Relaxed structures: R-3c Ga2O3(01-12) on C2/c Ta2O5(100)

1 cell of Ga2O3(01-12) on 1 of Ta2O5(100), with [2-1-10] along [010]; the film is strained by +3.6% and −3.0% in the plane and +0.1% along its normal. The learned potential PET-MAD placed the film on the substrate, for up to three pairs of terminations. DFT then relaxed up to 6 Å on each side of the interface, with the rest of the substrate held and the rest of the film rigid, and the same atoms of each slab alone.

The strained slab of R-3c Ga2O3(01-12) alone (20 Ga and 30 O atoms), relaxed in r2SCAN+rVV10:
50
Lattice="4.8378 0 0 0 5.5109 0 0 0 30.24" pbc="T T F"
O 1.962 1.599 6.803
O 2.877 4.355 6.803
Ga 3.489 2.556 7.205
Ga 1.35 5.312 7.205
O 4.58 0.936 7.766
O 0.259 3.692 7.765
Ga 1.165 2.166 8.582
Ga 3.673 4.921 8.582
O 1.972 0.184 9.022
O 2.866 2.94 9.022
O 0.461 2.002 10.365
O 4.377 4.757 10.364
Ga 1.222 0.051 10.746
Ga 3.616 2.807 10.746
O 2.684 1.27 11.508
O 2.154 4.025 11.508
Ga 1.221 2.484 12.244
Ga 3.617 5.24 12.243
O 0.471 0.531 12.584
O 4.367 3.288 12.584
O 1.948 2.335 14.014
O 2.89 5.09 14.012
Ga 1.198 0.381 14.353
Ga 3.64 3.138 14.353
O 4.575 1.601 15.114
O 0.263 4.357 15.116
Ga 3.64 0.064 15.877
Ga 1.198 2.82 15.876
O 1.948 0.868 16.217
O 2.89 3.622 16.217
O 0.471 2.67 17.645
O 4.367 5.425 17.647
Ga 1.221 0.718 17.986
Ga 3.617 3.472 17.986
O 2.682 1.937 18.749
O 2.156 4.691 18.747
Ga 3.616 0.394 19.498
Ga 1.222 3.148 19.499
O 0.461 1.201 19.873
O 4.38 3.958 19.875
O 2.867 0.258 21.226
O 1.974 3.013 21.226
Ga 1.165 1.04 21.658
Ga 3.674 3.795 21.66
O 4.585 2.273 22.478
O 0.256 5.03 22.48
Ga 3.489 0.648 23.04
Ga 1.35 3.403 23.041
O 1.959 1.601 23.452
O 2.88 4.356 23.452
